Relaxed structures: Ba2AlGaSn2H2

In Ba2AlGaSn2H2, every Ba atom was replaced by Ca, Sr or Pb. Each began in the structure of Ba2AlGaSn2H2, and the atoms and the lattice relaxed within its symmetry.

Ba2AlGaSn2H2 (P3m1), relaxed in PBEsol (VASP):
{"group": "P3m1", "cell": {"a": 4.55, "c": 20.743}, "sites": [["Al", "1b", "1/3", "2/3", 0.6103], ["Al", "1b", "1/3", "2/3", 0.8605], ["Ba", "1a", 0, 0, 0.0016], ["Ba", "1a", 0, 0, 0.2514], ["Ba", "1a", 0, 0, 0.5017], ["Ba", "1a", 0, 0, 0.752], ["Ga", "1b", "1/3", "2/3", 0.1059], ["Ga", "1b", "1/3", "2/3", 0.3559], ["H", "1b", "1/3", "2/3", 0.0225], ["H", "1b", "1/3", "2/3", 0.2726], ["H", "1b", "1/3", "2/3", 0.5264], ["H", "1b", "1/3", "2/3", 0.7766], ["Sn", "1c", "2/3", "1/3", 0.1374], ["Sn", "1c", "2/3", "1/3", 0.3876], ["Sn", "1c", "2/3", "1/3", 0.6377], ["Sn", "1c", "2/3", "1/3", 0.8876]]}

Ca2AlGaSn2H2 (P3m1), relaxed in PBEsol (VASP):
{"group": "P3m1", "cell": {"a": 4.363, "c": 19.147}, "sites": [["Al", "1b", "1/3", "2/3", 0.609], ["Al", "1b", "1/3", "2/3", 0.8589], ["Ca", "1a", 0, 0, 0.0049], ["Ca", "1a", 0, 0, 0.2553], ["Ca", "1a", 0, 0, 0.5058], ["Ca", "1a", 0, 0, 0.7555], ["Ga", "1b", "1/3", "2/3", 0.1022], ["Ga", "1b", "1/3", "2/3", 0.3525], ["H", "1b", "1/3", "2/3", 0.0126], ["H", "1b", "1/3", "2/3", 0.2631], ["H", "1b", "1/3", "2/3", 0.5183], ["H", "1b", "1/3", "2/3", 0.7681], ["Sn", "1c", "2/3", "1/3", 0.1442], ["Sn", "1c", "2/3", "1/3", 0.3947], ["Sn", "1c", "2/3", "1/3", 0.6464], ["Sn", "1c", "2/3", "1/3", 0.8959]]}

Sr2AlGaSn2H2 (P3m1), relaxed in PBEsol (VASP):
{"group": "P3m1", "cell": {"a": 4.451, "c": 19.966}, "sites": [["Al", "1b", "1/3", "2/3", 0.6098], ["Al", "1b", "1/3", "2/3", 0.8598], ["Ga", "1b", "1/3", "2/3", 0.104], ["Ga", "1b", "1/3", "2/3", 0.3542], ["H", "1b", "1/3", "2/3", 0.0173], ["H", "1b", "1/3", "2/3", 0.2677], ["H", "1b", "1/3", "2/3", 0.5225], ["H", "1b", "1/3", "2/3", 0.7724], ["Sn", "1c", "2/3", "1/3", 0.1407], ["Sn", "1c", "2/3", "1/3", 0.3911], ["Sn", "1c", "2/3", "1/3", 0.6421], ["Sn", "1c", "2/3", "1/3", 0.8917], ["Sr", "1a", 0, 0, 0.0032], ["Sr", "1a", 0, 0, 0.2533], ["Sr", "1a", 0, 0, 0.5039], ["Sr", "1a", 0, 0, 0.7539]]}

Pb2AlGaSn2H2 (P3m1), unstable to distortion according to a learned potential, relaxed in PBEsol (VASP):
{"group": "P3m1", "cell": {"a": 4.454, "c": 19.109}, "sites": [["Al", "1b", "1/3", "2/3", 0.6051], ["Al", "1b", "1/3", "2/3", 0.8551], ["Ga", "1b", "1/3", "2/3", 0.1024], ["Ga", "1b", "1/3", "2/3", 0.3526], ["H", "1b", "1/3", "2/3", 0.0133], ["H", "1b", "1/3", "2/3", 0.2637], ["H", "1b", "1/3", "2/3", 0.5154], ["H", "1b", "1/3", "2/3", 0.7653], ["Pb", "1a", 0, 0, 0.005], ["Pb", "1a", 0, 0, 0.2559], ["Pb", "1a", 0, 0, 0.5068], ["Pb", "1a", 0, 0, 0.7561], ["Sn", "1c", "2/3", "1/3", 0.1474], ["Sn", "1c", "2/3", "1/3", 0.3979], ["Sn", "1c", "2/3", "1/3", 0.6481], ["Sn", "1c", "2/3", "1/3", 0.8976]]}

Sr2AlGaSn2H2 (P3m1), held on the lattice of Ba2AlGaSn2H2, relaxed in r2SCAN (VASP):
{"group": "P3m1", "cell": {"a": 4.578, "c": 21.462}, "sites": [["Al", "1b", "1/3", "2/3", 0.6081], ["Al", "1b", "1/3", "2/3", 0.858], ["Ga", "1b", "1/3", "2/3", 0.1033], ["Ga", "1b", "1/3", "2/3", 0.3533], ["H", "1b", "1/3", "2/3", 0.0227], ["H", "1b", "1/3", "2/3", 0.2728], ["H", "1b", "1/3", "2/3", 0.5272], ["H", "1b", "1/3", "2/3", 0.7771], ["Sn", "1c", "2/3", "1/3", 0.1384], ["Sn", "1c", "2/3", "1/3", 0.3886], ["Sn", "1c", "2/3", "1/3", 0.6395], ["Sn", "1c", "2/3", "1/3", 0.8892], ["Sr", "1a", 0, 0, 0.002], ["Sr", "1a", 0, 0, 0.2522], ["Sr", "1a", 0, 0, 0.5026], ["Sr", "1a", 0, 0, 0.7525]]}

Sr2AlGaSn2H2 (P3m1), held on the lattice of Ba2AlGaSn2H2, relaxed in PBEsol (VASP):
{"group": "P3m1", "cell": {"a": 4.552, "c": 20.714}, "sites": [["Al", "1b", "1/3", "2/3", 0.6092], ["Al", "1b", "1/3", "2/3", 0.8591], ["Ga", "1b", "1/3", "2/3", 0.1035], ["Ga", "1b", "1/3", "2/3", 0.3538], ["H", "1b", "1/3", "2/3", 0.0195], ["H", "1b", "1/3", "2/3", 0.2699], ["H", "1b", "1/3", "2/3", 0.5245], ["H", "1b", "1/3", "2/3", 0.7744], ["Sn", "1c", "2/3", "1/3", 0.1395], ["Sn", "1c", "2/3", "1/3", 0.3899], ["Sn", "1c", "2/3", "1/3", 0.641], ["Sn", "1c", "2/3", "1/3", 0.8906], ["Sr", "1a", 0, 0, 0.0028], ["Sr", "1a", 0, 0, 0.253], ["Sr", "1a", 0, 0, 0.5035], ["Sr", "1a", 0, 0, 0.7534]]}
